Relaxed structures: P-3m1 NiTe2(0001) on I4/m Nb5Se4(100)

5 cells of NiTe2(0001) on 2 of Nb5Se4(100), with [1-100] along [001]; the film is strained by +3.3% and +2.9% in the plane and −4.2% along its normal. The learned potential PET-MAD placed the film on the substrate, for up to three pairs of terminations. DFT then relaxed up to 6 Å on each side of the interface, with the rest of the substrate held and the rest of the film rigid, and the same atoms of each slab alone.

The interface (30 Nb, 15 Ni, 24 Se and 30 Te atoms), relaxed in r2SCAN+rVV10:
99
Lattice="-6.8886 0 0 -3.4443 -9.9042 0 0 0 44.8" pbc="T T F"
Se -6.883 -9.206 7.099
Se -3.438 -9.206 7.099
Nb -5.165 -0.872 8.488
Nb -1.721 -0.872 8.488
Nb -8.605 -8.299 8.977
Nb -5.161 -8.299 8.977
Se -6.887 -2.603 9.726
Se -3.442 -2.603 9.726
Nb -6.883 -0.011 10.516
Nb -3.438 -0.011 10.516
Se -6.887 -7.181 10.776
Se -3.443 -7.181 10.776
Nb -5.163 -1.932 11.685
Nb -1.719 -1.932 11.685
Nb -8.607 -8.567 12.284
Nb -5.163 -8.567 12.284
Se -5.167 -4.401 12.496
Se -1.723 -4.401 12.496
Se -6.887 -0.521 13.222
Se -3.443 -0.521 13.222
Nb -6.887 -6.221 13.325
Nb -3.443 -6.221 13.325
Nb -6.889 -3.018 14.034
Nb -3.444 -3.018 14.034
Se -8.611 -7.744 14.712
Se -5.166 -7.744 14.712
Nb -5.166 -4.952 15.288
Nb -1.722 -4.952 15.288
Se -5.166 -2.161 15.863
Se -1.722 -2.161 15.863
Nb -6.889 -6.886 16.541
Nb -3.444 -6.886 16.541
Nb -6.875 -3.695 17.197
Nb -3.463 -3.691 17.238
Se -6.893 -9.389 17.477
Se -3.45 -9.328 17.475
Se -8.622 -5.506 18.047
Se -5.154 -5.532 18.063
Nb -5.292 -1.318 18.41
Nb -1.603 -1.31 18.421
Nb -8.604 -7.91 18.944
Nb -5.182 -7.935 18.98
Se -3.46 -2.831 19.701
Se -6.874 -3.222 19.768
Nb -6.93 -9.799 20.199
Nb -3.403 -9.69 20.235
Se -6.913 -7.007 20.855
Se -3.428 -7.062 21.01
Nb -1.534 -1.736 21.171
Nb -5.363 -1.78 21.253
Nb -5.325 -8.668 22.102
Nb -8.386 -8.58 22.351
Se -3.439 -0.831 22.774
Se -6.912 -0.468 22.876
Te -8.542 -6.261 24.302
Te -5.194 -7.735 24.814
Te -5.235 -3.603 24.866
Te -8.548 -9.576 25.223
Te -1.799 -1.762 25.263
Ni -6.424 -5.726 25.942
Ni -2.921 -7.642 26.171
Ni -3.101 -3.574 26.337
Ni -6.325 -9.579 26.395
Ni -6.363 -1.732 26.354
Te -4.132 -5.644 27.305
Te -7.637 -3.845 27.312
Te -7.533 -7.507 27.46
Te -4.069 -9.564 27.621
Te -4.147 -1.651 27.73
Te -8.605 -9.568 30.108
Te -5.16 -7.587 30.108
Te -8.605 -5.606 30.108
Te -5.16 -3.626 30.108
Te -1.716 -1.645 30.108
Ni -6.309 -9.568 31.355
Ni -2.864 -7.587 31.355
Ni -6.309 -5.606 31.355
Ni -2.864 -3.626 31.355
Ni -6.309 -1.645 31.355
Te -4.012 -9.568 32.602
Te -7.457 -7.587 32.602
Te -4.012 -5.606 32.602
Te -7.457 -3.626 32.602
Te -4.012 -1.645 32.602
Te -8.612 -9.572 35.239
Te -5.168 -7.592 35.239
Te -8.612 -5.611 35.239
Te -5.168 -3.63 35.239
Te -1.724 -1.649 35.239
Ni -6.318 -9.572 36.464
Ni -2.874 -7.592 36.464
Ni -6.318 -5.611 36.464
Ni -2.874 -3.63 36.464
Ni -6.318 -1.649 36.464
Te -4.027 -9.571 37.723
Te -7.471 -7.59 37.723
Te -4.027 -5.609 37.723
Te -7.471 -3.628 37.723
Te -4.027 -1.648 37.723

The strained slab of P-3m1 NiTe2(0001) alone (15 Ni and 30 Te atoms), relaxed in r2SCAN+rVV10:
45
Lattice="-6.8886 0 0 -3.4443 -9.9042 0 0 0 25.92" pbc="T T F"
Te -8.669 -9.568 6.596
Te -5.225 -7.587 6.595
Te -8.669 -5.606 6.596
Te -5.225 -3.625 6.596
Te -1.78 -1.644 6.595
Ni -6.378 -9.573 7.863
Ni -2.933 -7.592 7.863
Ni -6.377 -5.611 7.863
Ni -2.933 -3.63 7.863
Ni -6.377 -1.649 7.863
Te -4.089 -9.58 9.113
Te -7.533 -7.599 9.113
Te -4.088 -5.618 9.113
Te -7.532 -3.638 9.113
Te -4.089 -1.657 9.113
Te -8.665 -9.56 11.715
Te -5.221 -7.579 11.715
Te -8.665 -5.598 11.715
Te -5.221 -3.618 11.715
Te -1.777 -1.637 11.715
Ni -6.369 -9.56 12.962
Ni -2.925 -7.579 12.962
Ni -6.369 -5.598 12.962
Ni -2.925 -3.618 12.962
Ni -6.369 -1.637 12.962
Te -4.073 -9.56 14.209
Te -7.517 -7.579 14.209
Te -4.073 -5.598 14.209
Te -7.517 -3.618 14.209
Te -4.073 -1.637 14.209
Te -8.673 -9.564 16.845
Te -5.229 -7.584 16.845
Te -8.673 -5.603 16.845
Te -5.229 -3.622 16.845
Te -1.785 -1.641 16.845
Ni -6.379 -9.564 18.07
Ni -2.935 -7.584 18.07
Ni -6.379 -5.603 18.07
Ni -2.935 -3.622 18.07
Ni -6.379 -1.641 18.07
Te -4.088 -9.563 19.33
Te -7.532 -7.582 19.33
Te -4.088 -5.601 19.33
Te -7.532 -3.62 19.33
Te -4.088 -1.64 19.33
